Relaxed structures: P63/mmc Co(0001) on Pm-3m SrZrO3(100)

10 cells of Co(0001) on 3 of SrZrO3(100), with [1-100] along [010]; the film is strained by +0.7% and −3.1% in the plane and +1.3% along its normal. The learned potential PET-MAD placed the film on the substrate, for up to three pairs of terminations. DFT then relaxed up to 6 Å on each side of the interface, with the rest of the substrate held and the rest of the film rigid, and the same atoms of each slab alone.

The strained slab of P63/mmc Co(0001) alone (Co60), relaxed in r2SCAN+rVV10:
60
Lattice="4.1398 0 0 0 12.4195 0 0 0 24" pbc="T T F"
Co 4.135 0.345 7.02
Co 2.065 1.587 7.02
Co 4.135 2.829 7.02
Co 2.065 4.071 7.02
Co 4.135 5.313 7.02
Co 2.065 6.555 7.02
Co 4.135 7.797 7.02
Co 2.065 9.039 7.02
Co 4.135 10.28 7.02
Co 2.065 11.522 7.02
Co 2.729 0.345 8.961
Co 0.659 1.587 8.961
Co 2.729 2.829 8.961
Co 0.659 4.071 8.961
Co 2.729 5.313 8.961
Co 0.659 6.555 8.961
Co 2.729 7.797 8.961
Co 0.659 9.039 8.961
Co 2.729 10.28 8.961
Co 0.659 11.522 8.961
Co 0.018 0.345 11.033
Co 2.088 1.587 11.033
Co 0.018 2.829 11.033
Co 2.088 4.071 11.033
Co 0.018 5.313 11.033
Co 2.088 6.555 11.033
Co 0.018 7.796 11.033
Co 2.088 9.039 11.033
Co 0.018 10.28 11.033
Co 2.088 11.522 11.033
Co 2.745 0.345 13.014
Co 0.675 1.587 13.014
Co 2.745 2.829 13.014
Co 0.675 4.071 13.014
Co 2.745 5.313 13.014
Co 0.675 6.555 13.014
Co 2.745 7.796 13.014
Co 0.675 9.039 13.014
Co 2.745 10.28 13.014
Co 0.675 11.522 13.014
Co 4.125 0.345 15.041
Co 2.055 1.587 15.041
Co 4.125 2.829 15.041
Co 2.055 4.071 15.041
Co 4.125 5.313 15.041
Co 2.055 6.555 15.041
Co 4.125 7.796 15.041
Co 2.055 9.039 15.041
Co 4.125 10.28 15.041
Co 2.055 11.522 15.041
Co 2.745 0.345 17.069
Co 0.675 1.587 17.069
Co 2.745 2.829 17.069
Co 0.675 4.071 17.069
Co 2.745 5.313 17.069
Co 0.675 6.555 17.069
Co 2.745 7.796 17.069
Co 0.675 9.039 17.069
Co 2.745 10.28 17.069
Co 0.675 11.522 17.069

The interface (Co60O45Sr15Zr15), relaxed in r2SCAN+rVV10:
135
Lattice="4.1398 0 0 0 12.4195 0 0 0 44.8" pbc="T T F"
O 0.002 2.064 7.032
Zr 2.068 2.065 7.018
O 2.075 4.136 7.031
O 0.002 6.204 7.032
Zr 2.068 6.205 7.018
O 2.075 8.276 7.031
O 0.002 10.344 7.032
Zr 2.068 10.345 7.018
O 2.075 12.415 7.031
Sr 4.132 4.134 8.852
Sr 4.132 8.274 8.852
Sr 4.132 12.414 8.852
O 2.075 2.068 8.972
O 2.075 6.208 8.972
O 2.075 10.348 8.972
O 2.084 -0.001 11.06
O 0.004 2.07 11.058
Zr 2.071 2.069 11.063
O 2.084 4.139 11.06
O 0.004 6.21 11.058
Zr 2.071 6.209 11.063
O 2.084 8.279 11.06
O 0.004 10.35 11.058
Zr 2.071 10.349 11.063
Sr 0 0 13.109
O 2.07 2.07 13.109
Sr 0 4.14 13.109
O 2.07 6.21 13.109
Sr 0 8.28 13.109
O 2.07 10.35 13.109
O 2.07 0 15.179
O 0 2.07 15.179
Zr 2.07 2.07 15.179
O 2.07 4.14 15.179
O 0 6.21 15.179
Zr 2.07 6.21 15.179
O 2.07 8.28 15.179
O 0 10.35 15.179
Zr 2.07 10.35 15.179
Sr 0 0 17.249
O 2.07 2.07 17.249
Sr 0 4.14 17.249
O 2.07 6.21 17.249
Sr 0 8.28 17.249
O 2.07 10.35 17.249
O 2.07 0 19.319
O 0 2.07 19.319
Zr 2.07 2.07 19.319
O 2.07 4.14 19.319
O 0 6.21 19.319
Zr 2.07 6.21 19.319
O 2.07 8.28 19.319
O 0 10.35 19.319
Zr 2.07 10.35 19.319
Sr 0.003 0.065 21.292
Sr 0.006 4.131 21.334
Sr 0.003 8.219 21.285
O 2.075 1.862 21.354
O 2.075 6.434 21.353
O 2.066 10.347 21.386
O 2.076 4.143 22.968
O 0.01 2.053 23.369
Zr 2.081 2.105 23.438
O 0.01 6.236 23.368
Zr 2.081 6.179 23.43
O 0.002 10.349 23.408
Zr 2.074 10.35 23.435
O 2.079 0.019 23.581
O 2.078 8.265 23.597
Sr 0.032 4.144 25.146
Sr 0.012 8.343 25.189
Sr 0.013 12.345 25.19
O 2.081 2.546 25.428
O 2.08 5.751 25.424
O 2.051 10.368 25.495
Co 2.116 2.834 27.4
Co 2.116 5.492 27.39
Co 2.11 10.372 27.392
Co 2.091 0.409 27.97
Co 0.031 1.674 27.984
Co 0.028 4.165 28.003
Co 0.03 6.653 27.986
Co 2.092 7.916 27.969
Co 0.018 9.15 28.044
Co 0.016 11.598 28.046
Co 2.692 1.722 29.835
Co 2.664 4.167 29.755
Co 2.692 6.61 29.839
Co 0.662 2.914 29.875
Co 0.663 5.417 29.877
Co 2.689 9.172 29.867
Co 0.679 10.375 29.918
Co 2.689 11.58 29.872
Co 0.624 0.445 29.954
Co 0.624 7.887 29.954
Co 2.092 0.448 31.895
Co 0.01 1.692 31.923
Co 2.08 2.934 31.924
Co 4.134 4.166 31.868
Co 2.08 5.399 31.926
Co 0.01 6.641 31.923
Co 2.092 7.886 31.894
Co 0.01 9.134 31.92
Co 0.011 11.618 31.921
Co 2.085 10.376 31.972
Co 0.664 0.441 33.902
Co 2.734 1.683 33.902
Co 0.664 2.925 33.902
Co 2.734 4.167 33.902
Co 0.664 5.409 33.902
Co 2.734 6.651 33.902
Co 0.664 7.892 33.902
Co 2.734 9.134 33.902
Co 0.664 10.376 33.902
Co 2.734 11.618 33.902
Co 2.044 0.441 35.93
Co 4.114 1.683 35.93
Co 2.044 2.925 35.93
Co 4.114 4.167 35.93
Co 2.044 5.409 35.93
Co 4.114 6.651 35.93
Co 2.044 7.892 35.93
Co 4.114 9.134 35.93
Co 2.044 10.376 35.93
Co 4.114 11.618 35.93
Co 0.664 0.441 37.957
Co 2.734 1.683 37.957
Co 0.664 2.925 37.957
Co 2.734 4.167 37.957
Co 0.664 5.409 37.957
Co 2.734 6.651 37.957
Co 0.664 7.892 37.957
Co 2.734 9.134 37.957
Co 0.664 10.376 37.957
Co 2.734 11.618 37.957
